Relaxed point defects in BaGe2O5 (Cmce)

Each is one defect in a periodic cell, named by the atoms that it adds and removes. Nearby atoms may have rearranged, and its site needn't be the most stable one. Unless it was free, the lattice is the bulk crystal's, which may come from another functional.

One interstitial Ag atom (AgBa12Ge24O60, charge -1), loosely relaxed in r2SCAN:
97
Lattice="-8.319 -4.937 0 8.319 -4.937 0 0 0 14.3577" pbc="T T T"
Ba 2.74 -3.263 0.687
Ba -2.772 -3.27 1.145
Ba 0.046 -8.233 1.156
O -4.106 -5.857 1.319
O -1.366 -5.761 1.264
O -1.311 -0.877 1.273
O 1.385 -0.886 1.279
O -2.768 -8.161 1.397
O 4.1 -5.745 1.411
O 0.06 -3.253 1.404
O 2.794 -8.199 1.454
O 1.525 -5.753 1.481
Ge -5.522 -4.976 2.022
Ge 5.604 -4.945 1.99
Ge 0.034 -4.932 2.068
Ge -2.667 -6.528 2.53
Ge 0.051 -1.691 2.569
Ge 2.742 -6.697 2.79
O -2.687 -4.866 3.325
Ag 3.511 -3.883 3.331
O 0.059 -0.041 3.356
O -1.305 -7.341 3.451
O -4.058 -2.466 3.532
O 1.487 -2.375 3.544
O 1.302 -7.515 3.572
O -1.326 -2.416 3.556
O -3.924 -7.041 3.795
O -0.009 -4.967 3.798
O 5.686 -4.984 3.752
O -5.512 -4.916 3.763
O 2.569 -5.447 4.137
Ge -0.003 -6.649 4.601
Ge -2.736 -1.716 4.603
Ge -5.569 -6.507 4.692
Ge -2.82 -4.979 5.076
Ge -0.035 -0.036 5.101
O -0.093 -8.253 5.724
O -2.727 -3.306 5.705
O -1.458 -5.897 5.773
O 2.791 -3.121 5.791
O -1.377 -0.947 5.832
O 1.4 -0.833 5.84
O 4.41 -5.944 5.941
O -4.259 -5.68 5.91
Ba 2.751 -8.239 6.042
O 1.075 -5.997 6.029
Ge 2.739 -5.08 6.018
Ba -0.01 -3.35 5.961
Ba 5.552 -3.308 6.073
Ba 5.544 -6.558 8.323
Ba -5.559 -6.509 8.299
Ba -0.024 -6.559 8.371
O 1.207 -3.923 8.425
O 4.315 -3.928 8.433
O 1.419 -8.989 8.514
O -1.403 -8.939 8.501
O -4.211 -4.041 8.524
O -1.391 -4.007 8.485
O 2.766 -6.724 8.565
O -2.747 -6.576 8.596
O -0.049 -1.636 8.593
Ge 2.76 -4.874 8.708
Ge -0.01 -9.829 9.188
Ge -2.783 -4.89 9.183
Ge -2.774 -8.175 9.733
Ge -0.024 -3.234 9.72
Ge 2.765 -8.165 9.775
O -0.054 -4.91 10.525
O 2.759 -4.859 10.533
O 5.573 -4.916 10.526
O -5.559 -4.89 10.579
O -4.143 -7.411 10.724
O 1.344 -2.479 10.728
O -1.415 -7.458 10.796
O 1.376 -7.448 10.795
O -4.18 -2.512 10.815
O -1.39 -2.518 10.773
O -0.01 -9.848 10.939
O -2.787 -4.912 10.935
Ge 2.763 -3.332 11.509
Ge -0.01 -8.201 11.75
Ge -2.777 -3.264 11.746
Ge -5.548 -4.925 12.317
Ge -0.033 -4.947 12.257
Ge 5.561 -4.946 12.259
O 2.766 -1.702 12.848
O -0.014 -6.625 12.921
O 1.454 -4.136 12.86
O 4.075 -4.128 12.857
O -2.768 -1.689 12.92
O -1.365 -9.016 13.01
O 1.341 -9.005 13.022
O -4.121 -4.077 13.033
O -1.42 -4.069 13.002
Ba -2.781 -6.577 13.137
Ba 2.772 -6.589 13.146
Ba -0.002 -1.632 13.118

One interstitial Ag atom (AgBa12Ge24O60, atomic moments summing to 0.9 μB), loosely relaxed in r2SCAN:
97
Lattice="-8.319 -4.937 0 8.319 -4.937 0 0 0 14.3577" pbc="T T T"
Ba 2.911 -3.324 0.825
Ba -0.001 -8.175 1.035
O 6.944 -5.647 1.015
Ba -2.829 -3.341 0.975
O -4.158 -5.798 1.247
O -1.434 -5.832 1.274
O 1.45 -5.675 1.289
O 2.773 -8.202 1.407
O 4.101 -5.841 1.425
O -0.059 -3.204 1.43
O 1.34 -0.96 1.377
O 5.556 -3.304 1.452
Ge -5.56 -4.968 2.015
Ge -0.033 -4.934 1.973
Ge 5.59 -5.037 2.146
Ge -0.278 -1.452 2.36
Ge -2.77 -6.623 2.538
Ge 2.779 -6.65 2.621
O -1.989 -1.96 2.987
O -0.332 -9.636 3.175
O -2.829 -4.906 3.306
O 1.26 -7.323 3.385
O -4.189 -7.259 3.49
Ag 1.741 -3.305 3.519
O 2.777 -5.083 3.604
O -1.491 -7.252 3.671
O -0.079 -4.945 3.74
O 3.964 -7.37 3.811
O -5.717 -4.9 3.755
O 5.287 -4.836 3.881
O 0.328 -1.914 3.998
Ge 0.015 -6.672 4.559
Ge 5.47 -6.565 4.598
Ge -5.352 -6.44 4.728
Ge 0.066 -0.169 4.902
Ge -2.592 -4.923 5.039
Ge 2.863 -5.109 5.384
O 0.051 -8.286 5.596
O -2.569 -3.24 5.62
O -1.414 -0.905 5.705
O -4.025 -5.723 5.832
O 1.351 -5.951 5.856
O -1.249 -5.794 5.854
Ba -2.663 -8.279 6.016
O 4.289 -5.962 6.024
O -6.863 -5.688 5.973
O 2.884 -3.491 6.06
Ba -5.547 -3.366 6.087
Ba 0.081 -3.289 6.256
Ba -5.485 -6.586 8.303
Ba 0.05 -6.583 8.286
Ba -2.723 -1.626 8.312
O -1.368 -9.01 8.48
O 1.482 -8.979 8.52
O -4.148 -4.07 8.483
O -1.299 -4.059 8.521
O 1.392 -4.078 8.538
O 4.268 -4.064 8.533
O -2.723 -6.63 8.586
O 2.815 -6.626 8.595
O 0.052 -1.699 8.606
Ge -8.261 -4.924 9.168
Ge -2.731 -4.932 9.176
Ge 2.836 -4.931 9.189
Ge -2.714 -8.209 9.747
Ge 2.82 -8.199 9.754
Ge 0.052 -3.269 9.781
O -5.483 -4.927 10.553
O 0.054 -4.929 10.573
O 5.618 -4.928 10.56
O -1.318 -7.454 10.708
O -4.097 -2.52 10.712
O 1.449 -2.513 10.731
O 1.462 -7.458 10.779
O -1.318 -2.522 10.772
O 4.235 -2.522 10.757
O -8.252 -4.922 10.914
O -2.716 -4.92 10.92
O 2.835 -4.928 10.935
Ge 0.046 -8.198 11.712
Ge -2.732 -3.256 11.711
Ge 2.828 -3.256 11.696
Ge -5.513 -4.92 12.292
Ge 0.043 -4.918 12.312
Ge 5.608 -4.927 12.299
O 0.045 -6.618 12.896
O -2.745 -1.691 12.884
O 2.823 -1.688 12.882
O -1.297 -8.965 12.951
O 1.389 -9.01 13.002
O -4.087 -4.05 12.96
O -1.386 -4.065 12.998
O 4.179 -4.068 12.976
O 1.474 -4.046 12.973
Ba -2.717 -6.555 13.131
Ba 2.805 -6.574 13.189
Ba 0.032 -1.619 13.153

One interstitial Ag atom (AgBa12Ge24O60, charge +2, atomic moments summing to 0.9 μB), loosely relaxed in r2SCAN:
97
Lattice="-8.319 -4.937 0 8.319 -4.937 0 0 0 14.3577" pbc="T T T"
Ba 2.786 -3.29 0.922
Ba -2.73 -3.299 1.016
Ba 0.076 -8.267 1.079
O -4.023 -5.697 1.216
O -1.209 -0.938 1.161
O -1.335 -5.811 1.314
O 4.133 -5.847 1.276
O -2.765 -8.226 1.362
O 1.5 -5.803 1.359
O 0.091 -3.272 1.429
O 1.448 -0.942 1.399
O 2.795 -8.199 1.456
Ge 5.656 -5.06 1.729
Ge -5.479 -4.965 2.082
Ge 0.083 -4.942 2.053
Ge -2.722 -6.408 2.414
Ge 2.751 -6.658 2.603
Ge 0.042 -1.72 2.589
O -4.524 -6.914 3.263
O -0.032 -0.028 3.345
O -2.828 -4.856 3.361
O 5.754 -5.225 3.519
O 2.758 -4.953 3.482
O -1.405 -2.498 3.476
O 4.087 -7.354 3.646
O -1.661 -7.327 3.627
O 1.274 -7.315 3.551
Ag 4.569 -3.694 3.736
O -0.075 -4.985 3.787
O -5.675 -4.811 3.824
O 1.267 -2.4 3.768
Ge -2.744 -1.816 4.544
Ge -0.09 -6.635 4.598
Ge -5.706 -6.462 4.661
Ge -2.799 -4.989 5.106
Ge 8.26 -4.955 5.089
Ge 2.713 -4.983 5.278
O -0.093 -8.197 5.695
O -2.786 -3.299 5.734
O 2.813 -3.237 5.742
O -4.219 -5.873 5.783
O -1.385 -5.83 5.839
O 4.232 -5.757 5.824
O -1.463 -0.921 5.766
O 1.289 -5.852 5.887
O -6.953 -5.736 5.905
Ba 2.751 -8.224 6.103
Ba -0.021 -3.318 6.094
Ba -2.722 -8.213 6.459
Ba -5.538 -6.551 8.394
Ba 0.038 -6.547 8.418
Ba -2.75 -1.633 8.371
O 1.453 -8.984 8.526
O -4.177 -4.061 8.495
O -1.318 -4.052 8.511
O 1.377 -4.06 8.504
O -1.387 -8.995 8.564
O -2.744 -6.62 8.648
O 2.798 -6.616 8.61
O 4.223 -4.053 8.57
O 0.024 -1.679 8.612
Ge -8.275 -4.923 9.228
Ge -2.75 -4.902 9.199
Ge 2.789 -4.922 9.221
Ge -2.739 -8.191 9.848
Ge 2.802 -8.193 9.785
Ge 0.025 -3.255 9.779
O -5.51 -4.912 10.592
O 0.038 -4.912 10.585
O 5.585 -4.92 10.609
O -4.119 -2.514 10.746
O 1.427 -2.519 10.745
O 1.423 -7.453 10.778
O -1.346 -7.449 10.799
O -1.352 -2.514 10.768
O 4.194 -2.505 10.794
O -2.736 -4.909 10.94
O -8.277 -4.914 10.969
O 2.807 -4.918 10.96
Ge -2.743 -3.253 11.745
Ge 2.798 -3.255 11.745
Ge 0.046 -8.193 11.775
Ge -5.509 -4.909 12.337
Ge 0.032 -4.917 12.329
Ge 5.588 -4.919 12.35
O 0.043 -6.614 12.935
O -2.739 -1.686 12.928
O 2.804 -1.679 12.92
O -1.307 -8.993 13.039
O 1.387 -8.99 13.037
O -1.391 -4.057 13.016
O 4.157 -4.058 13.022
O -4.081 -4.04 13.003
O 1.459 -4.049 13.005
Ba -2.731 -6.553 13.122
Ba 0.044 -1.629 13.132
Ba 2.806 -6.564 13.165

One interstitial H atom (Ba12Ge24HO60, charge +1), loosely relaxed in r2SCAN:
97
Lattice="-8.319 -4.937 0 8.319 -4.937 0 0 0 14.3577" pbc="T T T"
Ba -0.007 -8.249 1.026
Ba -2.733 -3.319 1.117
Ba 2.783 -3.311 1.125
O 1.448 -5.861 1.344
O -4.087 -5.817 1.309
O 4.161 -5.809 1.315
O -1.318 -0.879 1.347
O 1.357 -0.882 1.336
O -2.754 -8.193 1.449
O 2.78 -8.195 1.417
O -1.402 -5.842 1.356
O 0.019 -3.278 1.461
Ge -5.512 -4.976 1.986
Ge 0.025 -4.982 2.039
Ge 5.581 -4.952 2.043
Ge 2.864 -6.596 2.517
Ge -2.763 -6.623 2.604
Ge 0.002 -1.671 2.611
O -0.002 -9.869 3.431
O -2.775 -4.957 3.402
O 2.737 -4.995 3.394
O -1.41 -7.369 3.636
O 1.391 -7.395 3.566
O 4.151 -7.365 3.576
O -4.203 -7.312 3.555
O -1.387 -2.403 3.602
O 1.37 -2.403 3.607
H 1.556 -8.382 3.655
O -5.616 -4.895 3.744
O 0.03 -5.017 3.785
O 5.519 -4.962 3.784
Ge -2.791 -1.692 4.582
Ge 2.748 -1.655 4.578
Ge -0.089 -6.616 4.663
Ge -2.803 -4.953 5.144
Ge 2.751 -4.979 5.14
Ge -0.036 -0.046 5.184
O -2.793 -3.259 5.745
O 2.754 -3.275 5.725
O 0.01 -8.202 5.753
O 1.33 -5.872 5.83
O -4.234 -5.812 5.824
O 4.173 -5.837 5.839
O -1.384 -5.811 5.872
O -1.456 -0.893 5.869
O 1.418 -0.872 5.853
Ba -0.007 -3.314 6.058
Ba 5.503 -3.326 6.069
Ba -5.527 -3.31 6.212
Ba -5.551 -6.563 8.367
Ba -0.006 -6.553 8.383
Ba 5.555 -6.55 8.368
O -1.426 -8.982 8.515
O 1.427 -8.983 8.531
O 1.345 -4.051 8.515
O -4.198 -4.047 8.53
O -1.346 -4.046 8.523
O 4.2 -4.047 8.516
O -2.776 -6.609 8.616
O 2.776 -6.612 8.622
O 0.002 -1.672 8.617
Ge -0.003 -9.844 9.212
Ge -2.77 -4.909 9.217
Ge 2.774 -4.906 9.208
Ge -2.772 -8.184 9.788
Ge 2.776 -8.182 9.806
Ge 0.002 -3.247 9.79
O -5.542 -4.906 10.6
O 0.004 -4.905 10.597
O 5.552 -4.905 10.593
O -1.383 -7.445 10.769
O 1.39 -7.44 10.778
O -4.155 -2.507 10.781
O -1.383 -2.509 10.775
O 1.392 -2.512 10.772
O 4.162 -2.509 10.773
O 0.004 -9.842 10.955
O -2.77 -4.905 10.96
O 2.778 -4.905 10.951
Ge 0.002 -8.181 11.752
Ge -2.766 -3.246 11.764
Ge 2.779 -3.247 11.76
Ge -5.536 -4.907 12.344
Ge 0.007 -4.904 12.341
Ge 5.55 -4.906 12.337
O 0.004 -6.61 12.93
O -2.763 -1.671 12.932
O 2.778 -1.673 12.933
O -1.342 -8.981 13.026
O 1.352 -8.982 13.026
O -4.112 -4.044 13.034
O -1.419 -4.046 13.033
O 1.434 -4.047 13.032
O 4.125 -4.045 13.028
Ba -2.771 -6.552 13.184
Ba 2.786 -6.549 13.171
Ba 0.008 -1.623 13.183

One interstitial H atom (Ba12Ge24HO60, charge -1), loosely relaxed in r2SCAN:
97
Lattice="-8.319 -4.937 0 8.319 -4.937 0 0 0 14.3577" pbc="T T T"
Ba 0 -8.241 1.039
Ba -2.736 -3.296 1.137
Ba 2.755 -3.31 1.144
O -4.115 -5.821 1.279
O -1.422 -5.827 1.292
O 1.435 -5.83 1.292
O 4.146 -5.817 1.309
O -2.776 -8.199 1.398
O 2.798 -8.197 1.385
O 0.004 -3.255 1.436
O -1.285 -0.817 1.437
O 1.308 -0.813 1.415
Ge -5.505 -4.954 2
Ge 0.008 -4.966 1.994
Ge 5.541 -4.946 2.049
Ge -2.764 -6.629 2.563
Ge 2.782 -6.637 2.571
Ge 0.001 -1.653 2.719
O -2.801 -4.971 3.363
O 2.77 -4.986 3.375
O -1.39 -7.382 3.536
O 1.38 -7.406 3.516
O -4.184 -7.347 3.52
O 4.172 -7.369 3.554
O 1.408 -2.47 3.576
O -1.399 -2.445 3.587
O -5.619 -4.965 3.75
O -0.005 -5.012 3.736
O 5.537 -4.972 3.787
H -7.366 -4.723 3.779
O 0.035 -0.117 3.833
Ge 0.004 -6.676 4.553
Ge -2.772 -1.705 4.601
Ge 2.776 -1.717 4.592
Ge -2.767 -4.989 5.115
Ge 2.781 -4.997 5.125
O -2.8 -3.313 5.723
O 2.818 -3.314 5.718
O 0.017 -8.095 5.785
O -4.173 -5.867 5.796
O 4.172 -5.877 5.83
O -1.348 -5.83 5.806
O 1.353 -5.835 5.804
O -1.569 -1.035 5.918
O 1.581 -1.028 5.913
Ba 0.005 -3.38 6.001
Ba -5.52 -3.326 6.015
Ba 5.549 -3.331 5.963
Ge -0.004 -0.079 6.126
Ba 0.003 -6.521 8.293
Ba -5.526 -6.573 8.354
Ba 5.541 -6.567 8.36
O -1.545 -8.882 8.462
O 1.555 -8.883 8.464
O -1.337 -4.065 8.517
O 1.35 -4.066 8.515
O -4.165 -4.024 8.5
O 4.178 -4.024 8.5
O -2.797 -6.589 8.603
O 2.808 -6.59 8.604
O 0.007 -1.787 8.591
Ge 0.005 -9.821 8.792
Ge -2.767 -4.904 9.199
Ge 2.78 -4.904 9.198
Ge -2.774 -8.185 9.751
Ge 2.786 -8.184 9.754
Ge 0.007 -3.249 9.784
O 0.006 -9.803 10.611
O -5.503 -4.921 10.557
O 0.007 -4.908 10.596
O 5.518 -4.921 10.558
O -1.406 -7.431 10.76
O 1.42 -7.43 10.763
O -4.158 -2.528 10.786
O -1.38 -2.528 10.8
O 1.394 -2.528 10.799
O 4.172 -2.528 10.786
O -2.763 -4.92 10.948
O 2.777 -4.921 10.948
Ge 0.007 -8.263 11.597
Ge -2.77 -3.272 11.76
Ge 2.784 -3.273 11.76
Ge -5.526 -4.943 12.293
Ge 0.007 -4.942 12.339
Ge 5.538 -4.943 12.294
O -1.307 -9.062 12.929
O 1.321 -9.063 12.93
O 0.006 -6.649 12.905
O -2.773 -1.695 12.934
O 2.786 -1.695 12.933
O -4.12 -4.076 13.023
O -1.42 -4.073 13.036
O 1.434 -4.075 13.038
O 4.132 -4.076 13.024
Ba 0.008 -1.638 13.142
Ba -2.75 -6.586 13.157
Ba 2.763 -6.586 13.165

One interstitial H atom (Ba12Ge24HO60, atomic moments summing to 0.8 μB), loosely relaxed in r2SCAN:
97
Lattice="-8.319 -4.937 0 8.319 -4.937 0 0 0 14.3577" pbc="T T T"
Ba -0.007 -8.246 1.055
Ba -2.733 -3.322 1.156
Ba 2.78 -3.31 1.165
O 1.451 -5.858 1.334
O -4.086 -5.821 1.304
O -1.408 -5.84 1.343
O 4.157 -5.809 1.305
O -1.317 -0.877 1.335
O 1.351 -0.882 1.323
O -2.756 -8.19 1.42
O 2.783 -8.194 1.391
O 0.018 -3.272 1.435
Ge -5.516 -4.971 1.968
Ge 0.024 -4.978 2.019
Ge 5.581 -4.946 2.022
Ge 2.866 -6.596 2.518
Ge -2.764 -6.62 2.603
Ge 0.005 -1.668 2.608
O 0.004 -9.87 3.448
O -2.772 -4.959 3.422
O 2.741 -4.999 3.413
H 1.536 -8.392 3.643
O -1.406 -7.371 3.626
O 1.393 -7.4 3.568
O 4.158 -7.368 3.574
O -4.194 -7.316 3.566
O -1.383 -2.403 3.602
O 1.375 -2.406 3.602
O -5.612 -4.898 3.731
O 0.032 -5.017 3.769
O 5.524 -4.962 3.767
Ge -2.789 -1.688 4.585
Ge 2.749 -1.654 4.583
Ge -0.09 -6.614 4.665
Ge 2.751 -4.975 5.165
Ge -2.806 -4.947 5.169
Ge -0.034 -0.043 5.207
O 0.006 -8.201 5.781
O 1.328 -5.869 5.845
O -4.237 -5.81 5.842
O -2.792 -3.255 5.772
O 2.756 -3.27 5.751
O -1.383 -5.814 5.883
O 4.179 -5.838 5.85
O -1.461 -0.895 5.879
O 1.421 -0.877 5.866
Ba -0.007 -3.315 6.019
Ba 5.502 -3.326 6.03
Ba -5.528 -3.308 6.181
Ba -5.551 -6.565 8.339
Ba 5.555 -6.551 8.341
Ba -0.008 -6.552 8.358
O -1.43 -8.98 8.518
O 1.431 -8.98 8.532
O -4.202 -4.045 8.53
O -1.344 -4.045 8.524
O 1.342 -4.049 8.518
O 4.203 -4.046 8.518
O -2.777 -6.609 8.617
O 2.776 -6.614 8.622
O 0.002 -1.673 8.619
Ge -0.003 -9.843 9.204
Ge -2.771 -4.907 9.21
Ge 2.774 -4.905 9.201
Ge -2.773 -8.183 9.787
Ge 2.776 -8.183 9.806
Ge 0.001 -3.247 9.791
O -5.543 -4.906 10.604
O 0.003 -4.905 10.601
O 5.551 -4.905 10.596
O -1.384 -7.445 10.77
O 1.39 -7.44 10.778
O -4.156 -2.507 10.782
O -1.384 -2.509 10.776
O 1.391 -2.512 10.774
O 4.161 -2.509 10.773
O 0.003 -9.842 10.949
O 2.777 -4.905 10.946
O -2.77 -4.905 10.954
Ge 0.002 -8.183 11.75
Ge -2.766 -3.247 11.763
Ge 2.778 -3.249 11.759
Ge -5.538 -4.908 12.348
Ge 0.007 -4.906 12.346
Ge 5.55 -4.907 12.34
O 0.003 -6.613 12.929
O -2.763 -1.672 12.931
O 2.778 -1.675 12.932
O -1.339 -8.982 13.023
O 1.347 -8.983 13.023
O -4.11 -4.045 13.031
O -1.423 -4.047 13.031
O 1.437 -4.049 13.029
O 4.122 -4.046 13.024
Ba -2.772 -6.551 13.209
Ba 2.785 -6.552 13.195
Ba 0.009 -1.628 13.209

One interstitial S atom (Ba12Ge24O60S, charge -2), loosely relaxed in r2SCAN:
97
Lattice="-8.319 -4.937 0 8.319 -4.937 0 0 0 14.3577" pbc="T T T"
Ba -0.024 -8.186 0.734
O 1.425 -0.939 1.126
Ba -2.817 -3.392 1.151
Ba 2.803 -3.354 1.162
O -1.446 -1.072 1.167
O -1.424 -5.867 1.274
O 1.408 -5.918 1.347
O 4.084 -5.859 1.28
O 2.743 -8.237 1.444
O -4.118 -5.882 1.354
O 0.002 -3.374 1.433
O 5.596 -3.324 1.4
Ge 5.576 -5.057 1.942
Ge -5.606 -5.017 2.034
Ge -0.011 -5.075 2.06
Ge -2.744 -6.663 2.587
Ge 2.792 -6.674 2.613
Ge 0.008 -1.909 2.61
S 0.254 -9.689 3.107
O -2.668 -4.987 3.367
O 2.819 -4.989 3.367
O -4.084 -2.451 3.527
O 1.517 -2.506 3.515
O -4.073 -7.419 3.609
O -1.302 -7.304 3.568
O 5.582 -5.051 3.688
O -1.335 -2.498 3.675
O 1.487 -7.331 3.754
O -5.321 -5.023 3.775
O 0.079 -4.986 3.789
O -0.366 -9.503 4.498
Ge -2.743 -1.709 4.622
Ge 2.83 -1.724 4.601
Ge 0.035 -6.616 4.703
Ge -2.777 -4.975 5.114
Ge 2.792 -4.955 5.116
O -2.829 -3.307 5.733
O 2.857 -3.28 5.733
O 4.186 -5.851 5.795
O -1.344 -5.748 5.85
O -4.135 -5.884 5.851
O 1.383 -5.695 5.899
Ba 5.635 -3.353 5.868
O 1.572 -1.026 5.891
Ba -5.53 -3.314 5.977
Ba 0.006 -3.344 6.03
O -1.59 -1.087 6.043
O 0.075 -7.863 6.106
Ge 0.017 -0.046 6.244
Ba -5.507 -6.559 8.292
Ba 5.534 -6.558 8.343
Ba 0.006 -6.48 8.326
O -1.543 -8.874 8.467
O 1.571 -8.883 8.468
O -4.157 -4.005 8.505
O -1.337 -4.04 8.527
O 1.359 -4.029 8.539
O 4.178 -4.009 8.486
O -2.801 -6.572 8.605
O 2.82 -6.574 8.605
O 0.018 -1.772 8.603
Ge 0.011 -9.806 8.803
Ge -2.763 -4.89 9.196
Ge 2.787 -4.888 9.193
Ge -2.781 -8.174 9.725
Ge 2.788 -8.177 9.74
Ge 0.007 -3.224 9.788
O -5.505 -4.919 10.54
O 5.503 -4.914 10.533
O 0.001 -9.8 10.61
O -0.002 -4.878 10.602
O -1.42 -7.416 10.747
O 1.408 -7.411 10.726
O -4.182 -2.524 10.801
O -1.393 -2.51 10.794
O 1.378 -2.51 10.824
O 4.168 -2.524 10.77
O -2.77 -4.909 10.948
O 2.769 -4.909 10.946
Ge 0.002 -8.246 11.551
Ge -2.775 -3.259 11.755
Ge 2.78 -3.258 11.752
Ge -5.531 -4.947 12.273
Ge 0.002 -4.911 12.339
Ge 5.528 -4.948 12.265
O -1.321 -9.054 12.878
O 1.317 -9.039 12.87
O -0.001 -6.625 12.857
O -2.799 -1.694 12.904
O 2.799 -1.696 12.909
O -4.135 -4.083 13.024
O -1.432 -4.063 13.035
O 4.135 -4.073 13.009
O 1.436 -4.077 13.05
Ba -2.78 -6.574 13.153
Ba 2.773 -6.578 13.17
Ba -0.002 -1.636 13.18

One interstitial S atom (Ba12Ge24O60S), loosely relaxed in r2SCAN:
97
Lattice="-8.319 -4.937 0 8.319 -4.937 0 0 0 14.3577" pbc="T T T"
Ba 2.828 -3.356 0.941
O 6.941 -5.597 1.028
Ba -2.875 -3.395 1.002
Ba 0 -8.162 1.095
O -1.451 -5.81 1.273
O 1.431 -5.713 1.338
O -4.181 -5.883 1.373
O 4.109 -5.884 1.389
O -0.119 -3.207 1.36
O 1.32 -0.977 1.354
O -5.57 -3.308 1.46
O 5.507 -3.283 1.473
Ge -0.047 -4.912 1.982
Ge -5.596 -5.008 2.066
Ge 5.552 -5.023 2.099
Ge -0.296 -1.497 2.304
Ge -2.747 -6.642 2.599
Ge 2.794 -6.619 2.643
O -1.955 -2.019 2.983
O -0.144 -9.749 3.224
O -2.809 -4.934 3.355
O -1.336 -7.333 3.54
O 1.355 -7.32 3.503
O 2.909 -4.993 3.51
O -0.133 -4.96 3.73
S 1.634 -3.04 3.708
O 4.013 -7.384 3.775
O -3.968 -7.312 3.774
O -5.666 -5.028 3.809
O 5.437 -4.841 3.848
O 0.284 -2.166 3.916
Ge 0.029 -6.63 4.543
Ge 5.48 -6.559 4.57
Ge -5.31 -6.586 4.775
Ge 0.115 -0.131 4.962
Ge -2.661 -4.937 5.092
Ge 2.863 -4.931 5.278
O 0.103 -8.278 5.635
O -2.602 -3.235 5.651
O -1.343 -0.941 5.692
O -1.285 -5.844 5.833
O 1.388 -5.814 5.834
O -4.089 -5.704 5.915
O 1.506 -0.903 5.879
Ba -2.597 -8.286 6.036
O 4.272 -5.854 5.953
Ba -5.526 -3.32 6.041
O 3.056 -3.295 6.044
Ba 0.057 -3.351 6.263
Ba -5.478 -6.596 8.336
Ba 0.051 -6.59 8.317
Ba -2.73 -1.639 8.303
O -1.37 -9.027 8.492
O -6.842 -4.069 8.505
O -4.151 -4.07 8.498
O -1.305 -4.079 8.521
O 1.399 -4.088 8.539
O 4.267 -4.086 8.544
O -2.724 -6.644 8.602
O 2.815 -6.64 8.602
O 0.048 -1.713 8.609
Ge -8.263 -4.941 9.181
Ge -2.735 -4.943 9.189
Ge 2.834 -4.945 9.208
Ge -2.725 -8.224 9.767
Ge -5.501 -3.28 9.762
Ge 0.047 -3.28 9.79
O -5.498 -4.942 10.565
O 0.043 -4.94 10.58
O 5.607 -4.944 10.575
O -1.327 -7.469 10.72
O -4.115 -2.534 10.738
O 1.44 -7.48 10.767
O -1.335 -2.538 10.767
O 1.437 -2.534 10.755
O 4.218 -2.544 10.775
O -8.263 -4.938 10.924
O -2.732 -4.937 10.933
O 2.819 -4.944 10.953
Ge 0.034 -8.214 11.729
Ge -2.741 -3.274 11.724
Ge 2.816 -3.277 11.734
Ge -5.529 -4.938 12.307
Ge 0.024 -4.935 12.322
Ge 5.585 -4.939 12.317
O 0.032 -6.635 12.907
O -2.755 -1.708 12.898
O 2.806 -1.703 12.905
O -1.315 -8.981 12.966
O 1.372 -9.019 13.009
O -4.106 -4.075 12.983
O -1.407 -4.078 13
O 1.453 -4.071 12.997
O 4.158 -4.087 13.006
Ba 0.021 -1.636 13.148
Ba -2.743 -6.582 13.184
Ba 2.79 -6.586 13.198

One interstitial S atom (Ba12Ge24O60S, charge +2), loosely relaxed in r2SCAN:
97
Lattice="-8.319 -4.937 0 8.319 -4.937 0 0 0 14.3577" pbc="T T T"
Ba 0.006 -8.192 1.297
Ba -2.79 -3.322 1.28
Ba 2.773 -3.307 1.35
O -4.122 -5.809 1.4
O -1.443 -5.814 1.384
O 1.426 -5.803 1.368
O 4.113 -5.836 1.406
O -1.326 -0.885 1.445
O 1.348 -0.867 1.409
O 2.761 -8.188 1.467
O -0.008 -3.254 1.507
O 5.472 -3.253 1.656
Ge -0.008 -4.968 2.072
Ge 5.535 -4.987 2.127
Ge -5.543 -4.942 2.088
Ge 2.765 -6.613 2.647
Ge -2.788 -6.594 2.693
Ge -0.01 -1.668 2.708
O 2.779 -4.956 3.463
O -2.776 -4.933 3.474
O 8.315 -4.938 3.475
O 4.157 -7.358 3.625
O 1.37 -7.341 3.62
O -4.175 -7.313 3.693
O -1.385 -7.329 3.654
O -1.398 -2.424 3.657
O 1.384 -2.407 3.652
O -5.56 -4.936 3.828
O 0.006 -4.944 3.813
O 5.545 -4.965 3.861
Ge -0.004 -6.594 4.629
Ge -2.79 -1.687 4.629
Ge 2.757 -1.648 4.65
Ge -2.784 -4.942 5.218
Ge 2.763 -4.936 5.204
Ge 8.306 -4.933 5.215
O -0.004 -8.167 5.798
O -2.787 -3.238 5.799
O 2.755 -3.239 5.801
O -4.212 -5.784 5.915
O -1.353 -5.792 5.897
O 1.337 -5.804 5.885
O 4.178 -5.816 5.884
O -1.426 -0.871 5.897
O 1.415 -0.862 5.897
Ba -2.781 -8.221 6.025
Ba 2.754 -8.232 5.996
Ba 0 -3.295 6.007
Ba 5.508 -6.571 8.119
Ba -5.527 -6.545 8.258
Ba 0.013 -6.531 8.267
O 1.454 -8.968 8.434
O -1.425 -8.94 8.449
O -4.192 -4.04 8.503
O -1.342 -4.017 8.502
O 1.369 -4.037 8.527
O 4.168 -3.969 8.47
O -0.009 -1.683 8.526
O -2.757 -6.606 8.625
O 2.804 -6.586 8.622
Ge 0.013 -9.83 8.999
Ge -2.761 -4.898 9.168
Ge 2.817 -4.89 9.216
Ge 2.798 -8.186 9.727
Ge 0.038 -3.256 9.686
Ge -2.82 -8.184 9.761
O 5.349 -4.992 10.357
O -5.642 -4.909 10.542
O 1.358 -7.453 10.648
O -0.059 -4.873 10.563
O -1.449 -2.475 10.676
O -1.454 -7.522 10.833
O 8.156 -4.968 10.793
O -4.197 -2.571 10.796
O 4.123 -2.511 10.773
O 1.268 -2.449 10.778
O -2.791 -4.952 10.915
O 2.728 -4.848 10.971
Ge 6.48 -5.762 11.392
Ge 0.052 -8.13 11.667
Ge 2.677 -3.159 11.682
Ge -2.873 -3.389 11.8
Ge -5.645 -4.912 12.282
Ge 0.035 -4.931 12.302
O 6.909 -4.509 12.707
O -2.633 -1.815 12.736
O 1.209 -9.025 12.93
O 0.015 -6.648 12.88
O 2.714 -1.667 12.9
O -4.216 -4.079 13.022
O -1.404 -4.091 12.985
O 1.463 -4.06 13.012
Ba 2.934 -6.452 13.205
Ba -2.829 -6.401 13.197
O 4.257 -4.013 13.178
Ba 0.102 -1.79 13.617
S 5.7 -4.234 13.813
